Relaxed crystal structures

U3ZrN4 (Cmmm), relaxed in r2SCAN:
{"group": "Cmmm", "cell": {"a": 9.596, "b": 6.935, "c": 3.35}, "sites": [["Zr", "2a", 0, 0, 0], ["U", "2b", 0.5, 0, 0], ["U", "4f", 0.25, 0.25, 0.5], ["N", "4g", 0.238, 0, 0], ["N", "4j", 0, 0.2318, 0.5]]}

Pa3ZrN4 (Cmmm), relaxed in r2SCAN:
{"group": "Cmmm", "cell": {"a": 9.676, "b": 6.926, "c": 3.415}, "sites": [["Zr", "2a", 0, 0, 0], ["Pa", "2b", 0.5, 0, 0], ["Pa", "4f", 0.25, 0.25, 0.5], ["N", "4g", 0.2399, 0, 0], ["N", "4j", 0, 0.2334, 0.5]]}

Be2ZrN2 (P63/mmc), relaxed in r2SCAN:
{"group": "P6_3/mmc", "cell": {"a": 3.012, "c": 10.968}, "sites": [["Zr", "2b", 0, 0, 0.25], ["N", "4f", "1/3", "2/3", 0.0992], ["Be", "4f", "1/3", "2/3", 0.9381]]}

UZrN2 (R-3m), relaxed in PBEsol:
{"group": "R-3m", "cell": {"a": 3.263, "c": 16.596}, "sites": [["Zr", "3a", 0, 0, 0], ["U", "3b", 0, 0, 0.5], ["N", "6c", 0, 0, 0.2551]]}

NpZrN2 (R-3m), relaxed in r2SCAN:
{"group": "R-3m", "cell": {"a": 3.341, "c": 16.709}, "sites": [["Zr", "3a", 0, 0, 0], ["Np", "3b", 0, 0, 0.5], ["N", "6c", 0, 0, 0.2579]]}

Pa4ZrN5 (I4/m), relaxed in PBEsol:
{"group": "I4/m", "cell": {"a": 7.644, "c": 4.844}, "sites": [["Zr", "2a", 0, 0, 0], ["Pa", "8h", 0.2011, 0.3997, 0], ["N", "2b", 0, 0, 0.5], ["N", "8h", 0.2901, 0.0973, 0]]}
